Relaxed structures from a DFT study of the aqueous cleavage of the Si-N bond of Si(CH3)(NH2)2-NHSiH3 (a cluster model of SiCN) by F⁻; 3 further explicit waters

They can include metastable forms and fragments. Learned potentials proposed many of the starting structures.

The reactants' complex (1 C, 1 F, 17 H, 3 N, 3 O and 2 Si atoms, charge -1, singlet), relaxed in B3LYP-D4 in a continuum of water:
27
pbc="F F F"
C 2.162 -1.874 -0.881
Si 0.884 -0.518 -0.94
N 1.564 1.036 -1.345
N -0.338 -0.749 -2.161
N 0.134 -0.459 0.609
Si 0.421 -1.412 2.014
F -1.901 1.615 0.893
O -2.729 1.136 3.292
O -2.628 0.875 -1.54
O 0 3.129 -0.153
H 1.706 -2.85 -0.645
H 2.663 -1.963 -1.859
H 2.936 -1.667 -0.123
H 2.458 1.253 -0.9
H 1.651 1.248 -2.34
H -0.809 -1.656 -2.139
H -0.058 -0.566 -3.126
H -0.591 0.266 0.727
H 0.195 -2.864 1.779
H -0.509 -0.962 3.08
H 1.813 -1.285 2.526
H -2.402 1.316 2.365
H -2.178 0.404 3.604
H -1.839 0.335 -1.797
H -2.415 1.167 -0.618
H -0.73 2.613 0.274
H 0.542 2.431 -0.598

The products' complex (1 C, 1 F, 17 H, 3 N, 3 O and 2 Si atoms, charge -1, singlet), relaxed in B3LYP-D4 in a continuum of water:
27
pbc="F F F"
C 0.357 -2.715 1.28
Si -0.03 -2.107 -0.422
N 0.987 -0.92 -1.124
N -1.64 -1.527 -0.468
N 1.408 1.76 0.347
Si 1.369 1.537 2.056
F 0.175 -3.397 -1.419
O -0.54 0.793 -2.954
O -2.21 1.169 0.625
O -0.946 2.653 -1.129
H -0.381 -3.465 1.611
H 0.343 -1.879 1.997
H 1.357 -3.176 1.309
H -0.016 0.143 -2.436
H 1.163 -0.054 -0.59
H -2.357 -2.054 0.03
H -2.011 -1.198 -1.36
H 2.265 2.156 -0.04
H 2.705 1.043 2.48
H 1.066 2.76 2.858
H 0.342 0.527 2.407
H -0.722 1.536 -2.291
H 1.865 -1.248 -1.527
H -1.965 0.264 0.341
H -1.751 1.773 -0.05
H 0.59 2.18 -0.128
H -1.421 3.45 -1.403

An intermediate (1 C, 1 F, 17 H, 3 N, 3 O and 2 Si atoms, charge -1, singlet), relaxed in B3LYP-D4 in a continuum of water:
27
pbc="F F F"
C -1.137 -0.844 -1.895
Si -0.674 -0.102 -0.18
N 0.303 1.231 -0.848
N 0.194 -1.537 0.406
N -2.307 0.224 0.384
Si -2.776 0.927 1.877
F -0.175 0.641 1.531
O 2.775 0.615 -1.853
O 2.431 0.63 2.147
O 2.949 -1.318 0.14
H -1.784 -1.733 -1.796
H -0.239 -1.155 -2.457
H -1.678 -0.115 -2.525
H 0.471 2.011 -0.214
H -0.081 1.607 -1.715
H 0.19 -1.672 1.416
H -0.086 -2.41 -0.039
H -3.061 -0.03 -0.252
H -2.416 0.145 3.091
H -2.312 2.324 2.097
H -4.27 0.992 1.866
H 2.616 0.249 -2.736
H 1.854 0.822 -1.485
H 2.754 -0.036 1.502
H 1.464 0.671 1.955
H 1.953 -1.443 0.197
H 3.043 -0.694 -0.614

An intermediate (1 C, 1 F, 17 H, 3 N, 3 O and 2 Si atoms, charge -1, singlet), relaxed in B3LYP-D4 in a continuum of water:
27
pbc="F F F"
C 0.657 -2.315 1.477
Si 0.067 -1.528 -0.129
N 1.266 -1.335 -1.401
N -1.499 -0.815 -0.232
N 0.726 0.373 0.596
Si 0.238 0.926 2.212
F -0.516 -2.999 -0.833
O 0.282 0.662 -3.206
O -2.319 2.341 0.098
O -0.11 2.353 -1.216
H -0.025 -2.083 2.313
H 1.66 -1.959 1.761
H 0.702 -3.412 1.388
H 0.6 -0.103 -2.663
H 2.134 -0.842 -1.197
H -2.246 -1.323 -0.695
H -1.718 0.172 -0.13
H 1.751 0.342 0.568
H 1.202 0.383 3.195
H 0.269 2.408 2.264
H -1.125 0.451 2.523
H 0.137 1.37 -2.505
H 1.49 -2.192 -1.905
H -1.45 2.402 -0.445
H -3.029 2.448 -0.55
H 0.453 1.103 -0.119
H 0.404 3.171 -1.17

A reactant or product on its own (1 C, 11 H, 3 N and 2 Si atoms, singlet), relaxed in B3LYP-D4 in a continuum of water:
17
pbc="F F F"
C -0.803 -0.212 -2.099
Si 0.226 -0.008 -0.558
N 0.788 1.567 -0.137
N 1.67 -0.92 -0.812
N -0.777 -0.439 0.795
Si -0.579 0.009 2.448
H -1.707 0.415 -2.049
H -0.234 0.074 -2.998
H -1.126 -1.26 -2.221
H 0.125 2.284 0.151
H 1.556 1.983 -0.659
H 1.611 -1.806 -1.311
H 2.357 -0.991 -0.062
H -1.529 -1.103 0.607
H 0.823 -0.178 2.911
H -0.931 1.43 2.718
H -1.47 -0.845 3.276

A reactant or product on its own (1 C, 1 F, 7 H, 2 N and 1 Si atoms, singlet), relaxed in B3LYP-D4 in a continuum of water:
12
pbc="F F F"
C -1.345 0.095 -0.841
Si 0.323 -0.217 -0.1
N 0.44 -1.053 1.386
N 1.162 1.25 0.061
F 1.042 -1.265 -1.148
H -1.865 -0.857 -1.038
H -1.969 0.693 -0.158
H -1.259 0.641 -1.795
H 0.218 -2.046 1.435
H 0.179 -0.583 2.25
H 1.011 2.027 -0.578
H 2.064 1.314 0.528
